Relaxed point defects in KYNb6Cl18 (R3)

Each is one defect in a periodic cell, named by the atoms that it adds and removes. Nearby atoms may have rearranged, and its site needn't be the most stable one. Unless it was free, the lattice is the bulk crystal's, which may come from another functional.

Zr in place of one Nb atom (Cl54K3Nb17Y3Zr, charge +1), loosely relaxed in r2SCAN+rVV10:
78
Lattice="-4.6161 2.6651 8.4595 9.2322 -5.3302 8.4595 13.8483 7.9953 0" pbc="T T T"
Nb 5.169 1.069 1.638
Nb 5.722 3.929 1.633
Cl 4.006 -0.724 2.844
Cl 1.368 1.5 2.797
Cl 7.857 3.824 2.839
Cl 11.23 4.896 2.844
Cl 14.485 6.058 2.807
Cl 11.861 8.41 2.802
Nb 3.521 1.383 4.01
Nb 6.273 2.357 4.012
Nb 4.053 4.251 4.006
Nb 13.294 4.262 4.018
Cl 2.158 -0.303 5.539
Cl 11.37 -0.311 5.535
Cl -0.792 1.995 5.536
Cl 8.414 2.02 5.543
Cl 12.519 6.293 5.536
Cl 7.826 -1.65 5.605
Cl 2.661 3.031 5.639
Cl 11.897 3.037 5.645
Cl 5.91 4.178 5.637
Cl 15.154 4.171 5.645
Cl 9.904 8.754 5.621
Cl 5.27 0.8 5.65
Y 9.258 0.037 7.031
Y 13.864 7.981 7.02
Cl 3.969 -0.832 8.447
K 13.796 2.645 8.408
K 4.638 2.699 8.436
K 9.296 10.611 8.435
Cl 6.571 -3.061 8.462
Cl 13.203 -0.805 8.451
Cl -1.29 3.82 8.46
Cl 7.937 3.833 8.461
Cl 17.189 3.797 8.456
Cl 1.949 4.95 8.459
Cl 11.178 4.954 8.456
Cl 14.632 5.922 8.54
Cl 8.592 7.205 8.458
Cl 10.02 -2.029 8.558
Cl 7.089 0.33 8.558
Cl 16.321 0.327 8.568
Cl 1.369 1.687 8.571
Cl 10.605 1.699 8.578
Cl 19.842 1.662 8.559
Cl 5.407 5.974 8.566
Cl 11.717 8.318 8.56
Nb 12.2 -2.35 10.09
Nb 5.746 -1.391 10.053
Nb 9.785 3.735 10.094
Nb 19.039 3.677 10.058
Nb 16.783 5.617 10.052
Nb 7.579 5.656 10.091
Nb 10.349 6.603 10.092
Cl 1.939 -0.476 11.246
Cl 5.255 0.742 11.215
Cl 7.845 -1.514 11.296
Cl 11.221 -0.447 11.29
Cl 14.467 0.724 11.255
Cl 8.616 1.945 11.303
Cl 17.868 1.926 11.285
Cl 2.631 3.093 11.27
Cl 11.86 3.09 11.269
Cl 15.229 4.139 11.257
Cl 5.983 4.185 11.27
Cl 12.481 6.483 11.301
Nb 6.318 -3.006 12.484
Nb 8.132 4.047 12.478
Nb 17.353 3.985 12.482
Nb 10.899 5.016 12.478
Zr 3.999 -0.959 12.561
Cl 12.505 0.942 13.99
Cl 16 2.317 13.998
Cl 13.051 4.666 14
Cl 5.952 -1.185 14.125
Cl 9.89 3.454 14.107
Cl 16.488 5.627 14.124
Y 13.839 2.639 15.463

Zr in place of one Nb atom (Cl108K6Nb35Y6Zr, charge -1), loosely relaxed in r2SCAN+rVV10:
156
Lattice="4.6161 13.3256 -8.4595 13.8483 2.6651 8.4595 13.8483 -2.6651 -8.4595" pbc="T T T"
Cl 19.084 8.73 -14.121
Cl 16.474 11.086 -14.124
Nb 17.904 6.926 -12.908
Cl 17.143 8.953 -11.376
Cl 11.385 10.366 -11.373
Cl 20.607 10.359 -11.383
Cl 16.512 5.708 -11.27
Cl 19.76 6.844 -11.274
Cl 14.505 11.451 -11.273
Cl 23.726 11.454 -11.265
Y 13.841 2.653 -9.916
Y 9.225 10.673 -9.912
Y 18.471 10.68 -9.889
Cl 17.808 1.878 -8.46
K 18.459 5.333 -8.472
Cl 12.544 6.493 -8.46
Cl 21.773 6.496 -8.462
Cl 15.794 7.615 -8.464
Cl 25.029 7.614 -8.458
Cl 13.198 9.871 -8.46
Cl 22.431 9.869 -8.461
Cl 11.699 2.993 -8.351
Cl 15.196 4.365 -8.355
Cl 10.028 8.642 -8.356
Cl 19.257 8.634 -8.357
Cl 16.309 10.963 -8.36
Cl 25.546 10.976 -8.357
Cl 19.835 12.325 -8.372
Cl 14.64 0.653 -8.342
Cl 7.089 10.978 -8.344
Cl 10.59 12.358 -8.347
Cl 29.035 12.352 -8.338
Nb 16.806 0.324 -6.822
Nb 10.334 1.268 -6.828
Nb 19.562 1.269 -6.822
Nb 14.392 6.403 -6.824
Nb 23.62 6.403 -6.822
Nb 12.195 8.317 -6.823
Nb 21.426 8.319 -6.822
Nb 5.717 9.267 -6.826
Nb 14.953 9.261 -6.823
Nb 24.184 9.262 -6.824
Cl 15.207 -1.16 -5.658
Cl 9.855 3.396 -5.661
Cl 19.085 3.397 -5.655
Cl 7.243 5.763 -5.658
Cl 16.475 5.756 -5.657
Cl 25.698 5.757 -5.653
Cl 10.592 6.839 -5.656
Cl 19.824 6.842 -5.654
Cl 14.474 11.381 -5.651
Cl 23.708 11.387 -5.654
Cl 21.113 13.745 -5.655
Cl 12.473 1.158 -5.624
Cl 21.697 1.157 -5.618
Cl 15.832 2.231 -5.617
Cl 13.226 4.607 -5.619
Cl 22.449 4.612 -5.62
Cl 7.857 9.159 -5.623
Cl 17.09 9.151 -5.622
Cl 26.321 9.154 -5.618
Cl 11.221 10.223 -5.616
Cl 20.458 10.224 -5.618
Cl 29.684 10.228 -5.617
Cl 8.609 12.602 -5.615
Cl 17.856 12.576 -5.61
Cl 27.073 12.603 -5.616
Cl 11.847 13.751 -5.648
Nb 10.886 -0.313 -4.454
Nb 8.671 1.592 -4.454
Nb 6.269 7.692 -4.452
Nb 8.133 -1.276 -4.448
Nb 17.359 -1.278 -4.445
Nb 20.112 -0.311 -4.444
Nb 17.899 1.592 -4.447
Nb 3.517 6.721 -4.446
Nb 12.749 6.717 -4.449
Nb 21.979 6.718 -4.446
Nb 15.504 7.684 -4.449
Nb 24.734 7.684 -4.448
Nb 13.289 9.583 -4.446
Nb 22.521 9.585 -4.447
Cl 13.031 -0.673 -2.945
Cl 22.24 -0.656 -2.906
Cl 7.885 3.632 -2.943
Cl 17.138 3.624 -2.929
Cl 26.357 3.64 -2.886
Cl 11.363 5.042 -2.929
Cl 20.605 5.044 -2.915
Cl 2.158 5.054 -2.908
Cl 17.65 7.341 -2.925
Cl 26.877 7.345 -2.917
Cl 8.41 7.357 -2.927
Cl 12.512 11.607 -2.915
Cl 21.76 11.602 -2.911
Cl 15.985 12.997 -2.886
Cl 7.284 0.374 -2.811
Cl 16.501 0.371 -2.817
Cl 10.529 1.509 -2.824
Cl 19.753 1.509 -2.811
Cl 5.275 6.128 -2.812
Cl 14.506 6.116 -2.822
Cl 23.733 6.12 -2.812
Cl 11.896 8.361 -2.808
Cl 21.125 8.367 -2.811
Cl 15.141 9.495 -2.809
Cl 24.378 9.502 -2.811
Cl 19.133 14.105 -2.797
Y 9.214 5.341 -1.459
Y 13.863 13.325 -1.456
Y 18.446 5.33 -1.431
K 9.259 0.006 0.005
K 18.423 0.023 0.007
Cl 12.549 1.112 -0.034
Cl 3.311 1.166 0.003
Cl 21.774 1.162 0.001
Cl 6.548 2.289 -0.004
Cl 15.821 2.282 -0.008
Cl 25.022 2.287 -0.003
Cl 9.908 3.295 0.039
Cl 22.431 4.541 -0.007
Cl 13.223 4.585 -0.042
K 13.852 7.947 0.014
K 23.078 7.996 -0.016
Cl 17.162 9.164 0.001
Cl 20.411 10.286 -0.003
Cl 17.811 12.535 0
Cl 19.275 3.313 0.097
Cl 7.069 5.662 0.1
Cl 16.346 5.679 0.093
Cl 10.56 7.031 0.099
Cl 19.821 7.035 0.104
Cl 14.634 11.297 0.113
Nb 5.155 1.074 1.64
Nb 23.623 1.072 1.635
Zr 12.096 3.009 1.571
Nb 21.427 2.989 1.634
Nb 19.007 9.072 1.637
Nb 16.81 10.986 1.638
Nb 14.399 1.079 1.65
Nb 14.952 3.926 1.651
Cl 10.559 1.454 2.83
Cl 19.83 1.514 2.808
Cl 17.108 3.828 2.845
Cl 20.454 4.897 2.834
Cl 14.476 6.08 2.81
Cl 17.846 7.28 2.844
Cl 15.212 9.51 2.811
Cl 11.187 4.935 2.888
Nb 12.767 1.386 4.012
Nb 15.505 2.355 4.011
Nb 13.296 4.239 4.011
Cl 17.686 2.008 5.566
Cl 11.896 3.027 5.677
Cl 15.154 4.175 5.662
K 13.842 2.669 8.385

Sr in place of one Y atom (Cl108K6Nb36SrY5, charge -1), relaxed in r2SCAN+rVV10:
156
Lattice="4.6161 13.3256 -8.4595 13.8483 2.6651 8.4595 13.8483 -2.6651 -8.4595" pbc="T T T"
Cl 19.062 8.711 -14.117
Cl 16.479 11.115 -14.125
Nb 17.859 6.909 -12.913
Cl 17.012 8.832 -11.462
Cl 20.767 10.323 -11.481
Cl 11.384 10.379 -11.376
Cl 16.488 5.653 -11.284
Cl 19.723 6.833 -11.277
Cl 14.523 11.486 -11.281
Cl 23.789 11.459 -11.292
Y 13.855 2.67 -9.9
Y 9.236 10.662 -9.901
Sr 18.467 10.661 -9.893
Cl 17.826 1.89 -8.471
K 18.451 5.334 -8.473
Cl 22.412 9.831 -8.453
Cl 14.651 0.65 -8.357
Cl 11.694 3.003 -8.377
Cl 15.194 4.376 -8.351
Cl 12.527 6.498 -8.445
Cl 21.803 6.455 -8.439
Cl 25.032 7.601 -8.449
Cl 15.769 7.654 -8.446
Cl 13.149 9.869 -8.437
Cl 7.084 10.98 -8.354
Cl 25.546 10.972 -8.357
Cl 10.609 12.366 -8.38
Cl 29.049 12.362 -8.357
Cl 19.277 8.474 -8.253
Cl 10.002 8.639 -8.341
Cl 16.164 11.043 -8.252
Cl 19.962 12.469 -8.269
Nb 16.835 0.323 -6.831
Nb 10.323 1.285 -6.846
Nb 19.583 1.28 -6.834
Nb 14.381 6.422 -6.813
Nb 23.637 6.387 -6.802
Nb 12.172 8.316 -6.799
Nb 21.417 8.273 -6.805
Nb 24.174 9.247 -6.82
Nb 5.705 9.257 -6.823
Nb 14.915 9.297 -6.801
Cl 15.242 -1.161 -5.669
Cl 12.464 1.2 -5.674
Cl 9.843 3.417 -5.681
Cl 19.098 3.403 -5.66
Cl 7.241 5.759 -5.656
Cl 29.658 10.191 -5.666
Cl 23.7 11.378 -5.657
Cl 8.66 12.604 -5.677
Cl 11.892 13.763 -5.681
Cl 21.731 1.171 -5.64
Cl 15.855 2.227 -5.624
Cl 13.225 4.609 -5.617
Cl 22.484 4.588 -5.588
Cl 16.463 5.77 -5.649
Cl 25.724 5.75 -5.641
Cl 10.575 6.83 -5.635
Cl 19.847 6.799 -5.594
Cl 7.84 9.156 -5.611
Cl 17.06 9.172 -5.602
Cl 26.323 9.152 -5.623
Cl 11.19 10.218 -5.589
Cl 20.454 10.195 -5.607
Cl 14.424 11.394 -5.592
Cl 17.886 12.618 -5.616
Cl 27.086 12.617 -5.618
Cl 21.129 13.793 -5.603
Nb 8.148 -1.259 -4.453
Nb 17.403 -1.305 -4.464
Nb 10.906 -0.267 -4.462
Nb 20.147 -0.302 -4.47
Nb 8.667 1.608 -4.467
Nb 17.923 1.58 -4.457
Nb 3.51 6.698 -4.462
Nb 12.74 6.711 -4.436
Nb 22.003 6.701 -4.423
Nb 6.251 7.684 -4.449
Nb 15.485 7.692 -4.438
Nb 24.746 7.683 -4.441
Nb 13.259 9.577 -4.42
Nb 22.524 9.571 -4.444
Cl 13 -0.5 -3.019
Cl 22.292 -0.653 -2.929
Cl 7.896 3.64 -2.931
Cl 17.145 3.615 -2.922
Cl 26.366 3.628 -2.911
Cl 2.142 5.014 -2.922
Cl 11.377 5.02 -2.911
Cl 20.626 5.023 -2.891
Cl 8.399 7.338 -2.91
Cl 17.64 7.34 -2.914
Cl 26.893 7.344 -2.915
Cl 12.495 11.61 -2.886
Cl 21.758 11.613 -2.915
Cl 16.002 13.035 -2.918
Cl 16.539 0.348 -2.827
Cl 7.281 0.389 -2.824
Cl 10.51 1.55 -2.832
Cl 19.785 1.512 -2.828
Cl 5.262 6.106 -2.821
Cl 14.498 6.115 -2.801
Cl 23.761 6.116 -2.792
Cl 11.872 8.347 -2.787
Cl 21.141 8.356 -2.792
Cl 15.122 9.496 -2.789
Cl 24.384 9.504 -2.808
Cl 19.134 14.133 -2.796
Y 9.233 5.331 -1.444
Y 18.462 5.331 -1.447
Y 13.851 13.328 -1.445
K 0.004 0.004 0
K 9.251 0.011 -0.021
K 18.479 -0.003 -0.021
Cl 3.338 1.178 -0.023
Cl 12.603 1.173 0.003
Cl 21.776 1.167 -0.007
Cl 6.591 2.31 -0.025
Cl 15.828 2.338 0.015
Cl 25.021 2.3 -0.021
Cl 13.218 4.556 0.007
Cl 22.416 4.551 -0.019
K 13.843 7.991 -0.009
K 23.076 8.004 -0.011
Cl 17.165 9.141 -0.016
Cl 20.411 10.282 -0.005
Cl 17.81 12.522 -0.015
Cl 10.051 3.31 0.097
Cl 19.251 3.31 0.101
Cl 7.091 5.67 0.098
Cl 16.327 5.674 0.111
Cl 10.594 7.01 0.119
Cl 19.821 7.024 0.098
Cl 14.636 11.291 0.084
Nb 5.191 1.089 1.611
Nb 14.451 1.091 1.648
Nb 23.628 1.091 1.632
Nb 12.226 2.989 1.639
Nb 21.426 2.994 1.629
Nb 19.009 9.064 1.631
Nb 16.807 10.961 1.619
Nb 14.97 3.956 1.654
Cl 10.623 1.507 2.798
Cl 19.832 1.514 2.805
Cl 11.233 4.893 2.84
Cl 20.446 4.906 2.826
Cl 14.474 6.079 2.816
Cl 17.85 7.256 2.83
Cl 15.203 9.479 2.785
Cl 17.107 3.855 2.865
Nb 12.775 1.395 4.012
Nb 15.519 2.381 4.032
Nb 13.296 4.264 4.018
Cl 17.659 2.028 5.567
Cl 11.905 3.038 5.652
Cl 15.146 4.195 5.665

One Y vacancy (Cl54K3Nb18Y2, net moment 1 μB), relaxed in r2SCAN+rVV10:
77
Lattice="-4.6161 2.6651 8.4595 9.2322 -5.3302 8.4595 -9.2322 21.3209 -8.4595" pbc="T T T"
Cl -8.638 19.366 -5.587
Cl -5.425 15.318 -2.898
Cl -3.347 9.469 -2.795
Cl -7.936 17.491 -2.81
Y -4.608 13.305 -1.42
Cl -1.296 9.157 0.048
Cl -0.691 12.51 0.05
K -9.229 16.208 -0.023
K -13.628 23.849 -0.01
Cl -2.163 5.627 0.102
Cl -3.838 11.274 0.134
Cl -6.753 13.652 0.139
Cl -3.236 14.987 0.131
Cl -5.874 17.087 0.056
Cl -8.342 19.19 0.228
Cl -11.485 21.592 0.219
Nb 0.558 9.071 1.644
Nb 1.114 11.999 1.635
Nb -6.325 18.917 1.629
Nb -1.675 10.969 1.66
Nb -4.035 17.016 1.658
Cl 1.407 1.484 2.787
Cl -1.389 3.818 2.803
Cl 2.017 4.839 2.834
Cl -4.004 6.008 2.8
Cl 2.615 8.447 2.827
Cl -3.23 9.478 2.832
Cl -8.617 14.016 2.842
Cl -1.976 16.402 2.813
Cl -0.595 7.286 2.853
Cl -6.002 11.821 2.887
Cl -2.644 12.841 2.861
Cl -5.19 15.251 2.882
Cl -7.816 17.437 2.895
Cl -10.637 19.806 2.861
Nb 4.046 4.228 4.038
Nb -1.099 9.358 4.042
Nb 1.664 10.362 4.043
Nb 3.499 1.284 4.058
Nb -0.607 12.307 4.099
Nb -5.672 17.329 4.062
Cl 2.231 -0.234 5.456
Cl -0.899 2.005 5.462
Cl -1.292 14.147 5.517
Cl 5.305 0.774 5.64
Cl 2.651 2.999 5.613
Cl -3.311 4.174 5.623
Cl 3.285 6.264 5.554
Cl -2.461 7.674 5.557
Cl -5.425 9.999 5.582
Cl -7.054 15.66 5.591
Cl -3.908 16.751 5.643
Cl 0.663 8.794 5.651
Cl -1.962 10.976 5.657
Cl -6.51 18.986 5.669
Y -4.608 7.974 7.041
K 4.418 2.523 8.414
Cl 6.558 -3.074 8.487
Cl 3.949 -0.867 8.488
Cl -1.226 3.82 8.47
Cl 1.984 4.988 8.504
Cl -0.626 7.181 8.5
Cl -2.694 12.977 8.5
Cl -3.795 5.937 8.562
Cl -3.257 9.691 8.586
Cl 1.398 1.796 8.655
Nb 5.716 -1.423 10.087
Nb 0.623 3.671 10.072
Nb -1.633 5.609 10.088
Nb 1.127 6.602 10.115
Cl 2.018 -0.5 11.327
Cl -0.565 1.934 11.276
Cl 2.661 3.115 11.323
Nb 6.38 -3.001 12.53
Nb 4.066 -1.102 12.489
Nb 1.678 5.007 12.507
Cl 3.304 0.932 14.01

One Cl vacancy (Cl53K3Nb18Y3, net moment 1 μB), relaxed in r2SCAN+rVV10:
77
Lattice="-4.6161 2.6651 8.4595 9.2322 -5.3302 8.4595 -9.2322 21.3209 -8.4595" pbc="T T T"
Cl -8.596 19.365 -5.67
Cl -5.446 15.323 -2.919
Cl -3.334 9.481 -2.809
Cl -7.935 17.484 -2.827
Y -4.618 13.322 -1.437
Cl -1.29 9.161 0.015
Cl -0.632 12.521 0.007
K -9.222 15.982 -0.012
Cl -5.91 17.16 0.019
Cl -2.157 5.637 0.111
Cl -3.798 11.309 0.111
Cl -6.768 13.628 0.113
Cl -3.274 15.033 0.111
Cl -8.414 19.293 0.102
Cl -11.353 21.611 0.105
Nb 0.55 9.07 1.641
Nb -1.636 10.98 1.637
Nb 1.115 11.917 1.634
Nb -4.071 17.067 1.645
Nb -6.26 18.973 1.649
Cl 1.381 1.492 2.803
Cl -1.387 3.81 2.843
Cl -3.994 6.039 2.814
Cl -0.617 7.288 2.842
Cl 2.62 8.426 2.807
Cl -3.232 9.513 2.804
Cl -6.007 11.789 2.839
Cl -2.598 12.882 2.833
Cl -8.614 14.021 2.816
Cl -5.232 15.279 2.842
Cl -1.999 16.423 2.805
Cl -7.851 17.499 2.81
Cl -10.611 19.81 2.843
Cl 1.992 4.884 2.861
Nb 3.545 1.406 3.969
Nb 4.047 4.24 4.029
Nb -1.089 9.388 4.007
Nb 1.657 10.347 4.006
Nb -0.544 12.243 4
Nb -5.707 17.375 4.014
Cl 2.187 -0.328 5.445
Cl -0.822 1.988 5.544
Cl 3.298 6.275 5.547
Cl -2.469 7.723 5.542
Cl -5.449 9.99 5.544
Cl -1.303 14.268 5.532
Cl -7.082 15.707 5.543
Cl 5.254 0.765 5.618
Cl -3.317 4.155 5.64
Cl 0.656 8.793 5.633
Cl -1.936 11.033 5.629
Cl -3.957 16.779 5.636
Cl -6.552 19.014 5.644
Cl 2.664 3.036 5.678
Y 0.039 -0.015 6.991
Y -4.619 7.995 7.022
K -4.607 18.644 8.444
Cl 6.554 -3.041 8.477
Cl 3.962 -0.791 8.484
K 4.554 2.681 8.456
Cl -1.321 3.816 8.508
Cl 1.943 4.945 8.475
Cl -0.65 7.191 8.476
Cl -2.663 12.938 8.472
Cl -3.821 5.979 8.573
Cl -3.268 9.696 8.573
Cl 1.21 1.652 8.716
Nb 5.716 -1.404 10.106
Nb -1.665 5.669 10.105
Nb 1.096 6.579 10.103
Nb 0.492 3.771 10.163
Cl 2.001 -0.458 11.321
Cl 2.571 3.073 11.284
Nb 6.269 -2.983 12.471
Nb 4.065 -1.089 12.477
Nb 1.65 5.021 12.484
Cl 3.307 0.932 14.009

One Nb vacancy (Cl54K3Nb17Y3, net moment 1 μB), relaxed in r2SCAN+rVV10:
77
Lattice="-4.6161 2.6651 8.4595 9.2322 -5.3302 8.4595 -9.2322 21.3209 -8.4595" pbc="T T T"
Cl -8.608 19.385 -5.609
Cl -5.457 15.347 -2.877
Cl -3.308 9.5 -2.819
Cl -7.933 17.483 -2.796
Y -4.57 13.373 -1.419
Cl -2.126 5.441 -0.18
Cl -1.265 9.19 0.021
Cl -8.444 19.189 0.019
Cl -3.788 11.334 0.131
Cl -0.634 12.568 0.055
Cl -6.749 13.647 0.119
K -0.063 15.924 0.068
K -9.109 16.002 0.074
Cl -5.983 17.105 0.149
Cl -11.353 21.652 0.153
Cl -3.346 14.99 0.301
Nb -6.315 19.155 1.519
Nb 0.567 9.122 1.666
Nb -1.633 11.005 1.661
Nb 1.118 11.955 1.678
Nb -4.108 17.061 1.721
Cl -4.125 6.286 2.211
Cl 1.362 1.585 2.786
Cl -0.609 7.304 2.799
Cl 2.64 8.463 2.827
Cl -3.225 9.544 2.814
Cl -8.592 14.082 2.818
Cl 2.012 4.938 2.858
Cl -5.996 11.83 2.854
Cl -2.603 12.886 2.886
Cl -5.319 15.333 2.916
Cl -2.017 16.516 2.873
Cl -10.612 19.825 2.88
Cl -1.713 4.017 3.03
Cl -7.78 17.714 2.974
Nb 3.504 1.435 3.987
Nb 4.071 4.289 4.014
Nb -1.088 9.382 4.003
Nb 1.658 10.359 4.038
Nb -0.547 12.244 4.04
Nb -5.668 17.35 4.279
Cl 2.106 -0.238 5.484
Cl -0.792 1.94 5.522
Cl -2.516 7.617 5.453
Cl -5.436 9.918 5.523
Cl 5.244 0.816 5.607
Cl 2.658 3.077 5.616
Cl 3.34 6.306 5.569
Cl 0.645 8.775 5.637
Cl -1.292 14.247 5.575
Cl -7.052 15.569 5.579
Cl -1.931 11.002 5.658
Cl -3.883 16.46 5.659
Cl -3.323 3.881 6.047
Cl -6.538 18.799 5.955
Y 0.018 -0.005 7.054
Y -4.41 8.149 7.125
Cl 3.968 -1.045 8.103
K 4.548 2.821 8.327
Cl 1.334 1.805 8.479
Cl -1.284 3.904 8.48
Cl 1.943 5.009 8.472
Cl -0.636 7.254 8.474
Cl -2.658 12.996 8.497
Cl 6.566 -3.08 8.578
Cl -3.838 6.067 8.601
Cl -3.138 9.771 8.607
Nb 5.563 -1.278 9.923
Nb 0.538 3.79 10.088
Nb -1.641 5.708 10.102
Nb 1.11 6.635 10.109
Cl 1.884 -0.305 10.952
Cl -0.642 2.011 11.27
Cl 2.591 3.12 11.262
Cl 4.298 -1.617 12.037
Nb 1.638 5.038 12.455
Nb 6.203 -3.044 12.746
